Relaxed structures from a DFT study of an O vacancy near the interface of Al2O3 on Si(001)

They can include metastable forms and reference structures, such as a clean host or a free molecule. Learned potentials proposed many of the starting structures, and made any amorphous part.

A periodic cell (Al54H4O92Si104, charge +2), relaxed in HSE06:
254
Lattice="10.8885 0 0 0 10.8885 0 0.0498 0.3116 31.9149" pbc="T T T"
O 4.099 7.102 0.076
Si 8.409 2.569 0.538
Si 0.27 5.372 0.5
Si 5.169 5.945 0.537
Si 6.08 10.433 0.47
Si 2.624 3.256 0.617
Si 7.802 8.778 0.636
Si 10.738 0.44 0.675
Si 3.111 8.279 0.654
Si 6.91 1.342 1.835
Si 9.649 4.148 1.841
Si 1.46 6.995 1.783
Si 6.867 6.994 1.832
Si 1.468 1.615 1.901
Si 9.544 9.708 1.891
Si 4.136 4.383 1.968
Si 4.365 9.701 1.956
Si 5.55 2.851 3.121
Si 8.281 5.6 3.124
Si 2.898 0.201 3.173
Si 0.089 8.325 3.156
Si 8.252 0.15 3.343
Si 0.07 2.874 3.318
Si 2.747 5.683 3.306
Si 5.588 8.291 3.347
Si 6.913 4.23 4.5
Si 9.615 6.966 4.539
Si 1.477 9.706 4.505
Si 4.203 1.555 4.573
Si 1.432 4.269 4.64
Si 9.617 1.514 4.666
Si 4.159 6.983 4.654
Si 6.925 9.656 4.691
Si 0.129 0.137 5.936
Si 2.826 2.888 5.945
Si 5.551 5.574 5.913
Si 5.536 0.176 5.966
Si 8.241 2.907 5.952
Si 0.067 5.632 5.96
Si 8.297 8.293 5.985
Si 2.797 8.366 5.95
Si 1.468 1.51 7.304
Si 6.901 1.535 7.329
Si 4.197 4.236 7.295
Si 9.605 4.262 7.318
Si 6.901 6.931 7.306
Si 1.448 6.988 7.315
Si 4.161 9.703 7.319
Si 9.663 9.676 7.31
Si 0.09 2.876 8.648
Si 2.833 5.601 8.639
Si 5.535 8.316 8.646
Si 2.805 0.154 8.689
Si 8.291 0.155 8.655
Si 5.533 2.894 8.683
Si 8.252 5.6 8.694
Si 0.103 8.337 8.693
Si 4.173 1.517 10.021
Si 9.631 1.524 10.041
Si 1.468 4.233 9.997
Si 4.189 6.945 10.02
Si 9.611 6.989 10.031
Si 6.917 9.674 9.997
Si 6.9 4.24 10.057
Si 1.445 9.688 10.072
Si 5.579 0.174 11.336
Si 0.102 5.611 11.329
Si 0.08 0.168 11.437
Si 2.8 2.854 11.377
Si 8.248 2.863 11.409
Si 5.569 5.625 11.416
Si 2.821 8.289 11.375
Si 8.24 8.325 11.41
Si 4.246 9.661 12.635
Si 4.215 4.187 12.689
Si 9.62 4.286 12.686
Si 1.443 6.926 12.733
Si 1.461 1.517 12.805
Si 6.897 1.487 12.792
Si 6.925 6.971 12.839
Si 9.547 9.72 12.785
Si 2.847 5.507 14.007
Si 0.036 8.314 14.042
Si 2.93 10.962 14.018
Si 5.548 2.871 14.13
Si 10.904 2.94 14.072
Si 5.551 8.42 14.123
Si 8.319 5.568 14.171
Si 8.181 0.149 14.252
Si 4.179 6.931 15.281
Si 1.459 9.662 15.3
Si 1.498 4.183 15.414
Si 4.179 1.475 15.467
Si 9.535 1.636 15.508
Si 6.941 4.171 15.537
Si 9.594 7.058 15.533
Si 6.782 9.728 15.729
Si 0.524 0.617 16.356
Si 2.277 2.222 16.548
Si 0.391 5.845 16.593
Si 5.789 5.877 16.61
Si 2.67 8.138 16.573
Si 8.008 8.145 16.995
Si 5.613 0.498 17.127
Si 8.06 2.696 17.093
O 6.951 6.895 17.206
O 1.543 6.993 17.291
O 6.974 1.446 17.583
O 3.542 8.844 17.726
H 0.253 0.309 17.795
H 5.08 5.316 17.779
O 2.6 1.99 18.13
O 0.039 5.243 18.084
O 8.543 8.745 18.394
O 8.538 3.255 18.538
O 5.233 0.388 18.809
Al 1.298 6.421 19.074
Al 1.662 0.965 19.174
Al 0.422 3.972 19.325
Al 4.013 8.296 19.269
O 1.465 10.136 19.373
Al 6.978 0.854 19.483
O 0.321 2.204 19.517
O 2.007 4.739 19.465
O 5.679 7.718 19.49
O 8.742 0.54 19.599
O 2.917 7.002 19.733
O 5.056 4.906 19.883
O 7.875 5.486 19.923
Al 6.244 6.131 20.044
O 0.151 7.389 20.015
Al 8.584 9.51 19.98
Al 7.854 3.697 20.193
Al 3.454 5.325 20.215
O 6.642 2.369 20.325
Al 4.285 0.274 20.469
Al 9.867 1.52 20.509
O 10.494 4.934 20.534
Al 0.717 9.034 20.454
O 6.944 10.121 20.522
O 4.254 9.418 20.612
O 2.747 1.157 20.672
Al 9.313 6.348 20.713
O 10.045 9.66 20.942
Al 5.945 8.659 21.034
O 8.273 7.903 21.076
O 9.147 2.965 21.299
O 6.017 6.735 21.735
O 5.251 0.856 21.828
O 10.892 0.885 21.809
Al 1.622 1.615 21.954
O 1.317 3.361 22.02
O 3.392 5.38 22.016
Al 6.059 2.46 22.11
O 7.005 4.02 22.117
Al 10.503 4.344 22.234
O 1.354 9.295 22.17
O 9.057 5.62 22.405
Al 10.552 10.042 22.628
O 6.001 9.152 22.732
Al 4.639 6.412 22.753
Al 8.378 8.255 22.843
Al 6.643 10.838 22.766
O 7.442 1.58 22.951
Al 2.145 4.586 22.966
Al 8.373 3.065 23.104
O 0.721 5.584 23.093
O 8.29 10.048 23.141
Al 7.276 5.514 23.201
O 3.901 7.852 23.308
O 10.092 8.27 23.282
Al 2.411 8.73 23.436
O 1.755 1.129 23.612
O 10.107 3.053 23.628
O 5.238 2.76 23.799
O 5.492 5.493 23.945
O 7.606 7.157 23.984
Al 0.057 6.929 24.053
Al 4.96 9.191 24.247
O 10.393 10.924 24.242
Al 0.144 1.7 24.276
O 2.9 3.984 24.402
O 7.964 4.283 24.422
O 3.255 9.902 24.482
O 5.814 10.844 24.453
O 1.484 7.842 24.648
Al 4.665 4.179 24.698
Al 8.756 10.585 24.798
Al 5.136 1.451 24.992
Al 2.295 0.396 25.186
O 10.244 6.107 25.419
O 3.507 1.584 25.59
Al 8.843 5.071 25.702
Al 7.28 7.708 25.674
O 5.584 8.275 25.663
O 8.309 9.189 25.745
O 0.973 1.935 25.825
O 8.501 0.964 25.954
Al 2.323 3.152 26.006
Al 1.905 8.316 26.33
O 1.477 10.134 26.404
O 5.86 2.095 26.494
O 4.433 4.385 26.465
O 1.799 4.902 26.524
O 7.678 6.138 26.47
O 9.845 4.258 26.938
O 3.37 7.377 26.889
Al 0.275 5.664 27.012
Al 7.341 1.442 27.123
Al 3.28 5.614 27.211
O 0.674 7.465 27.23
Al 5.083 8.078 27.46
Al 8.154 9.67 27.479
O 2.887 2.83 27.684
Al 4.717 2.858 27.681
O 7.148 8.258 27.722
Al 0.414 10.908 27.695
O 9.908 9.743 27.883
Al 9.648 2.972 28.083
O 7.047 10.914 28.119
O 7.932 2.651 28.222
Al 7.53 6.577 28.217
O 5.577 6.517 28.304
O 10.523 1.478 28.416
O 4.661 9.439 28.387
Al 10.567 8.154 28.519
O 9.311 6.97 28.647
O 4.469 1.353 28.823
O 0.5 5.352 28.828
Al 2.724 1.629 28.939
O 1.804 11.018 28.875
O 5.569 3.787 28.96
O 3.235 5.254 29.03
Al 5.455 10.76 29.114
O 7.924 5.201 29.299
Al 4.963 5.381 29.481
Al 7.23 3.626 29.562
O 9.946 3.546 29.737
Al 1.745 4.519 29.734
Al 9.728 5.457 29.661
O 0.583 8.659 29.831
O 1.635 2.71 29.919
Al 10.847 2.036 30.184
Al 1.465 9.988 30.32
O 5.822 10.895 30.809
O 0.458 0.427 31.042
O 5.576 5.528 31.062
O 7.554 3.162 31.168
O 10.264 6.078 31.194
H 8.282 8.712 31.171
O 2.697 9.604 31.412
H 3.506 2.974 31.452
O 1.621 4.694 31.637
O 9.801 1.95 31.861

A periodic cell (Al54H4O92Si104, charge +1, net moment 1 μB), relaxed in HSE06:
254
Lattice="10.8885 0 0 0 10.8885 0 0.0498 0.3116 31.9149" pbc="T T T"
O 4.087 7.11 0.079
Si 8.4 2.568 0.53
Si 0.263 5.363 0.491
Si 5.154 5.948 0.531
Si 6.068 10.427 0.471
Si 2.614 3.252 0.61
Si 3.093 8.285 0.648
Si 7.793 8.774 0.638
Si 10.726 0.436 0.663
Si 6.9 1.343 1.829
Si 9.64 4.145 1.837
Si 1.448 6.992 1.777
Si 6.855 6.991 1.831
Si 1.458 1.61 1.893
Si 9.535 9.708 1.891
Si 4.123 4.383 1.964
Si 4.351 9.699 1.955
Si 5.54 2.852 3.118
Si 8.272 5.597 3.121
Si 2.887 0.201 3.173
Si 0.079 8.323 3.155
Si 8.242 0.151 3.34
Si 0.06 2.87 3.314
Si 2.736 5.683 3.303
Si 5.575 8.289 3.345
Si 6.904 4.229 4.5
Si 9.605 6.964 4.54
Si 1.468 9.704 4.506
Si 4.194 1.555 4.572
Si 1.423 4.267 4.636
Si 9.609 1.512 4.665
Si 4.148 6.98 4.654
Si 6.915 9.656 4.688
Si 0.119 0.136 5.937
Si 2.817 2.889 5.945
Si 5.542 5.574 5.914
Si 5.527 0.175 5.966
Si 8.233 2.906 5.953
Si 0.059 5.629 5.96
Si 8.287 8.293 5.984
Si 2.79 8.364 5.952
Si 1.46 1.51 7.305
Si 6.894 1.533 7.33
Si 4.188 4.236 7.296
Si 9.599 4.259 7.32
Si 6.892 6.932 7.308
Si 1.441 6.986 7.318
Si 4.155 9.701 7.321
Si 9.653 9.676 7.311
Si 2.827 5.6 8.646
Si 2.798 0.153 8.689
Si 8.284 0.154 8.66
Si 0.083 2.873 8.655
Si 5.526 2.894 8.681
Si 8.247 5.6 8.693
Si 0.095 8.337 8.693
Si 5.529 8.318 8.654
Si 4.168 1.516 10.018
Si 1.459 4.233 10.005
Si 4.183 6.946 10.029
Si 9.604 6.99 10.033
Si 6.913 9.675 10.009
Si 9.625 1.518 10.052
Si 6.896 4.239 10.054
Si 1.438 9.687 10.072
Si 5.57 0.179 11.342
Si 0.093 5.617 11.334
Si 2.796 2.847 11.377
Si 8.24 2.864 11.411
Si 5.574 5.626 11.418
Si 2.808 8.29 11.382
Si 8.242 8.325 11.421
Si 0.076 0.158 11.45
Si 4.233 9.666 12.638
Si 4.216 4.185 12.678
Si 9.609 4.291 12.685
Si 1.429 6.932 12.746
Si 1.46 1.51 12.81
Si 6.891 1.492 12.799
Si 6.928 6.972 12.85
Si 9.553 9.705 12.812
Si 2.85 5.51 13.987
Si 2.918 10.951 14.041
Si 5.542 2.883 14.134
Si 10.904 2.947 14.056
Si 0.032 8.298 14.1
Si 5.541 8.422 14.115
Si 8.322 5.569 14.19
Si 8.18 0.15 14.253
Si 4.166 6.935 15.268
Si 1.505 4.189 15.387
Si 1.469 9.647 15.356
Si 4.18 1.479 15.468
Si 9.54 1.651 15.488
Si 6.923 4.195 15.547
Si 9.607 7.009 15.604
Si 6.774 9.72 15.716
Si 0.52 0.628 16.355
Si 2.274 2.243 16.534
Si 5.746 5.889 16.634
Si 2.679 8.095 16.628
Si 0.458 5.815 16.668
Si 7.978 8.131 17.002
Si 5.628 0.512 17.11
Si 8.065 2.714 17.072
O 6.868 6.934 17.275
O 1.581 6.955 17.351
O 7.025 1.417 17.528
H 0.209 0.357 17.789
H 4.987 5.31 17.756
O 3.623 8.734 17.754
O 2.554 2.083 18.135
O 0.183 5.125 18.123
O 8.521 8.783 18.36
O 8.5 3.271 18.513
O 5.234 0.477 18.766
Al 1.653 0.964 19.154
Al 1.254 6.405 19.258
O 1.447 10.157 19.307
Al 7.058 0.867 19.434
Al 0.617 3.947 19.412
Al 3.78 8.38 19.423
O 0.357 2.208 19.545
O 8.819 0.551 19.587
O 2.187 4.821 19.58
O 5.419 7.65 19.735
O 5.182 4.848 19.804
O 7.901 5.507 19.904
O 10.76 7.337 19.922
O 2.314 7.634 19.984
Al 8.662 9.499 19.969
Al 6.254 6.133 20.139
Al 7.839 3.713 20.185
O 6.682 2.337 20.31
Al 4.318 0.445 20.43
Al 0.87 8.88 20.367
O 6.976 10.151 20.38
Al 9.897 1.54 20.528
Al 3.688 4.407 20.461
O 10.61 4.933 20.541
O 2.728 1.181 20.634
O 4.24 9.61 20.584
Al 9.339 6.373 20.66
Al 5.881 8.876 20.944
O 10.156 9.622 20.888
O 8.233 7.947 21.047
O 9.168 2.993 21.285
O 10.911 0.898 21.834
O 5.27 0.853 21.851
Al 1.652 1.617 21.949
O 6.169 6.487 21.876
O 1.336 3.359 22.02
O 3.454 5.311 22.046
Al 5.999 2.493 22.087
O 7.024 3.994 22.103
Al 10.505 4.36 22.23
O 1.404 9.276 22.158
O 9.09 5.639 22.367
Al 10.642 10.006 22.559
O 5.981 9.172 22.67
Al 4.683 6.354 22.767
Al 8.372 8.257 22.804
Al 6.633 10.875 22.825
O 7.428 1.594 22.969
Al 2.166 4.573 22.989
Al 8.366 3.068 23.082
Al 7.257 5.537 23.138
O 0.744 5.573 23.11
O 8.248 10.04 23.149
O 3.941 7.822 23.267
O 10.095 8.275 23.253
Al 2.438 8.678 23.409
O 1.789 1.123 23.606
O 10.109 3.042 23.623
O 5.249 2.749 23.854
Al 0.048 6.928 24.025
O 7.637 7.164 23.977
O 5.477 5.498 24.051
Al 0.15 1.67 24.227
Al 4.966 9.161 24.218
O 10.419 10.885 24.207
O 2.884 3.946 24.439
O 7.977 4.306 24.386
O 3.261 9.851 24.479
O 5.794 10.819 24.474
O 1.496 7.812 24.631
Al 4.657 4.162 24.728
Al 8.798 10.531 24.78
Al 5.125 1.432 25.013
Al 2.303 0.353 25.162
O 10.248 6.121 25.413
O 3.497 1.54 25.622
Al 7.293 7.692 25.644
Al 8.841 5.086 25.668
O 5.6 8.269 25.652
O 8.346 9.146 25.745
O 0.946 1.889 25.819
O 8.51 0.867 25.994
Al 2.298 3.111 26.011
Al 1.916 8.299 26.304
O 1.482 10.111 26.388
O 5.854 2.06 26.522
O 4.427 4.354 26.502
O 1.788 4.879 26.538
O 7.684 6.139 26.47
O 9.836 4.269 26.924
O 3.38 7.358 26.877
Al 0.27 5.666 26.998
Al 7.344 1.416 27.128
Al 3.273 5.596 27.204
O 0.69 7.46 27.232
Al 5.098 8.071 27.445
Al 8.165 9.679 27.455
Al 0.413 10.929 27.639
O 2.864 2.807 27.695
Al 4.704 2.841 27.689
O 7.151 8.27 27.737
O 9.924 9.748 27.882
Al 9.649 2.98 28.061
O 7.048 10.904 28.144
O 7.937 2.645 28.207
Al 7.536 6.586 28.207
O 5.587 6.513 28.303
O 10.526 1.487 28.399
O 4.655 9.423 28.383
Al 10.575 8.158 28.508
O 9.32 6.969 28.64
O 4.455 1.336 28.842
O 0.497 5.341 28.826
Al 2.712 1.603 28.942
O 1.78 11.001 28.863
O 5.569 3.769 28.971
O 3.237 5.242 29.031
Al 5.451 10.744 29.109
O 7.922 5.203 29.295
Al 7.238 3.621 29.545
Al 4.969 5.371 29.468
Al 9.726 5.458 29.648
O 9.935 3.539 29.728
Al 1.745 4.502 29.715
O 1.629 2.694 29.932
O 0.564 8.622 29.859
Al 10.836 2.028 30.163
Al 1.438 9.971 30.303
O 5.807 10.876 30.813
O 0.433 0.416 31.03
O 5.561 5.532 31.06
O 7.547 3.162 31.161
O 10.246 6.064 31.195
H 8.276 8.709 31.176
O 2.671 9.612 31.412
H 3.506 2.968 31.456
O 1.615 4.688 31.633
O 9.789 1.947 31.86

A periodic cell (Al54H4O92Si104, charge +1, net moment 1 μB), relaxed in HSE06:
254
Lattice="10.8885 0 0 0 10.8885 0 0.0498 0.3116 31.9149" pbc="T T T"
O 4.088 7.142 0.063
Si 8.407 2.603 0.534
Si 0.273 5.403 0.5
Si 5.157 5.982 0.519
Si 6.062 10.446 0.465
Si 10.735 0.468 0.648
Si 2.621 3.284 0.611
Si 3.081 8.32 0.606
Si 7.797 8.801 0.627
Si 6.904 1.366 1.819
Si 9.651 4.173 1.839
Si 1.461 7.026 1.777
Si 6.859 7.019 1.822
Si 1.46 1.641 1.889
Si 4.339 9.721 1.938
Si 9.545 9.732 1.874
Si 4.135 4.413 1.958
Si 5.548 2.875 3.112
Si 8.276 5.622 3.116
Si 0.085 8.35 3.15
Si 2.889 0.226 3.166
Si 8.249 0.172 3.327
Si 0.068 2.896 3.315
Si 2.747 5.71 3.3
Si 5.57 8.312 3.331
Si 6.913 4.249 4.497
Si 9.613 6.986 4.534
Si 1.476 9.727 4.502
Si 4.202 1.576 4.565
Si 1.434 4.289 4.633
Si 9.616 1.53 4.659
Si 4.16 7.001 4.653
Si 6.919 9.675 4.673
Si 0.127 0.155 5.934
Si 2.826 2.907 5.942
Si 8.243 2.923 5.948
Si 5.553 5.591 5.913
Si 2.8 8.385 5.948
Si 5.537 0.194 5.958
Si 0.068 5.649 5.957
Si 8.291 8.312 5.976
Si 1.471 1.525 7.304
Si 6.905 1.547 7.325
Si 4.2 4.251 7.295
Si 9.611 4.272 7.318
Si 6.905 6.947 7.308
Si 1.454 7.002 7.312
Si 4.168 9.717 7.319
Si 9.663 9.689 7.306
Si 2.839 5.615 8.643
Si 2.81 0.166 8.689
Si 8.296 0.167 8.655
Si 0.095 2.886 8.656
Si 5.539 2.906 8.678
Si 8.261 5.612 8.693
Si 0.107 8.349 8.688
Si 5.542 8.331 8.654
Si 4.184 1.526 10.018
Si 1.475 4.246 10.003
Si 4.197 6.956 10.03
Si 9.627 6.995 10.032
Si 6.932 9.684 10.008
Si 9.637 1.525 10.051
Si 6.91 4.248 10.054
Si 1.453 9.694 10.072
Si 5.588 0.186 11.34
Si 0.112 5.622 11.343
Si 0.088 0.163 11.449
Si 2.814 2.862 11.374
Si 8.252 2.869 11.412
Si 5.588 5.632 11.419
Si 2.821 8.296 11.386
Si 8.265 8.329 11.416
Si 4.255 9.672 12.636
Si 4.23 4.195 12.687
Si 9.624 4.289 12.691
Si 1.475 1.522 12.796
Si 6.905 1.496 12.805
Si 1.45 6.933 12.759
Si 6.956 6.973 12.842
Si 9.577 9.698 12.817
Si 2.871 5.513 14.012
Si 2.936 10.972 14.02
Si 0.034 2.943 14.06
Si 5.556 2.889 14.144
Si 0.055 8.296 14.117
Si 5.571 8.418 14.104
Si 8.195 0.141 14.25
Si 8.339 5.568 14.194
Si 4.211 6.943 15.274
Si 1.522 9.653 15.338
Si 1.507 4.188 15.402
Si 4.181 1.487 15.473
Si 9.567 1.625 15.487
Si 6.944 4.191 15.562
Si 9.636 6.982 15.615
Si 6.794 9.708 15.716
Si 0.552 0.604 16.356
Si 2.275 2.244 16.551
Si 2.716 8.098 16.621
Si 0.517 5.837 16.705
Si 5.774 5.891 16.656
Si 8.012 8.115 16.99
Si 5.619 0.498 17.096
Si 8.091 2.683 17.058
O 1.6 6.997 17.207
O 6.895 6.933 17.302
O 7.018 1.407 17.532
H 0.262 0.298 17.791
H 5.024 5.324 17.795
O 3.604 8.678 17.826
O 2.505 2.11 18.174
O 0.287 5.122 18.171
O 8.577 8.751 18.346
O 8.567 3.223 18.5
O 5.195 0.487 18.756
Al 1.682 0.889 19.166
Al 0.683 3.796 19.338
Al 7.029 0.843 19.404
O 1.505 10.082 19.357
Al 3.682 8.278 19.49
O 8.777 0.533 19.607
O 0.357 2.093 19.555
O 2.222 4.666 19.662
Al 1.074 6.173 19.661
O 5.324 7.505 19.801
O 5.191 4.67 19.875
O 7.878 5.421 19.92
Al 8.624 9.484 19.944
O 10.647 7.292 20.056
O 2.212 7.503 20.067
Al 7.917 3.629 20.161
Al 6.213 6.013 20.16
O 6.91 10.081 20.242
O 6.694 2.328 20.29
Al 4.351 0.351 20.429
Al 0.815 8.837 20.4
Al 9.904 1.455 20.548
Al 3.684 4.33 20.544
O 10.745 4.877 20.521
O 4.241 9.527 20.612
O 2.778 1.144 20.663
Al 9.214 6.384 20.716
O 10.117 9.608 20.846
Al 5.915 8.78 20.911
O 8.105 7.913 21.042
O 9.204 2.937 21.295
O 10.913 0.832 21.845
O 5.391 0.857 21.814
Al 5.73 2.644 21.92
O 6.169 6.328 21.9
Al 1.647 1.529 21.974
O 1.367 3.274 22.046
O 3.441 5.225 22.1
O 7.042 3.818 22.221
Al 10.482 4.273 22.212
O 1.326 9.248 22.171
O 9.063 5.545 22.337
O 6.025 9.125 22.645
Al 10.495 9.96 22.576
Al 4.679 6.29 22.794
Al 8.292 8.239 22.823
Al 6.65 10.856 22.818
O 8.312 10.029 22.898
Al 2.127 4.505 23.039
O 0.715 5.517 23.095
Al 8.343 2.971 23.244
Al 7.247 5.458 23.194
O 3.933 7.781 23.198
O 10.04 8.193 23.199
Al 2.416 8.635 23.362
O 7.712 1.355 23.54
O 1.773 1.09 23.651
O 10.13 3.014 23.655
O 5.214 2.695 23.811
Al 10.918 6.897 24.006
O 7.606 7.109 23.985
O 5.458 5.431 24.078
Al 4.96 9.112 24.169
O 10.31 10.91 24.209
Al 0.148 1.62 24.269
O 3.275 9.812 24.391
O 5.762 10.777 24.434
O 2.857 3.873 24.478
O 7.984 4.281 24.457
O 1.492 7.771 24.596
Al 8.58 10.844 24.588
Al 4.638 4.099 24.754
Al 5.141 1.402 25.013
Al 2.363 0.278 25.142
O 10.239 6.123 25.409
O 8.197 9.32 25.465
O 3.506 1.494 25.627
O 5.554 8.236 25.609
Al 8.823 5.122 25.713
Al 7.3 7.771 25.653
O 0.907 1.79 25.914
Al 2.257 3.064 26.042
O 8.49 0.783 26.197
Al 1.899 8.286 26.273
O 1.532 10.086 26.341
O 5.853 2.112 26.501
O 4.425 4.384 26.511
O 1.748 4.857 26.532
O 7.671 6.18 26.473
O 3.361 7.347 26.852
O 9.822 4.305 26.956
Al 0.253 5.689 27.013
Al 7.305 1.492 27.229
Al 3.228 5.589 27.181
O 0.677 7.475 27.206
Al 8.199 9.906 27.194
Al 5.056 8.105 27.385
O 7.279 8.38 27.548
Al 0.422 11.07 27.494
O 2.877 2.827 27.689
Al 4.712 2.894 27.704
O 9.956 9.832 27.695
Al 9.622 3.046 28.12
Al 7.572 6.71 28.189
O 7.015 10.95 28.172
O 7.907 2.738 28.262
O 5.645 6.653 28.333
O 4.65 9.465 28.323
O 10.505 1.555 28.414
Al 10.538 8.275 28.415
O 9.342 7.034 28.62
O 0.506 5.384 28.833
O 1.765 11.067 28.795
O 4.472 1.386 28.853
Al 2.723 1.638 28.948
O 5.566 3.858 28.961
O 3.242 5.297 29.01
Al 5.451 10.762 29.099
O 7.929 5.307 29.309
Al 4.978 5.473 29.441
Al 7.221 3.742 29.586
Al 1.753 4.554 29.726
Al 9.739 5.546 29.658
O 9.942 3.609 29.771
O 0.492 8.714 29.795
O 1.645 2.745 29.926
Al 10.847 2.08 30.161
Al 1.417 10.025 30.236
O 5.766 10.872 30.815
O 0.462 0.476 31.019
O 5.56 5.572 31.044
O 7.54 3.242 31.187
O 10.266 6.135 31.209
H 8.272 8.73 31.165
O 2.644 9.611 31.346
H 3.511 2.998 31.457
O 1.626 4.729 31.636
O 9.784 1.973 31.855
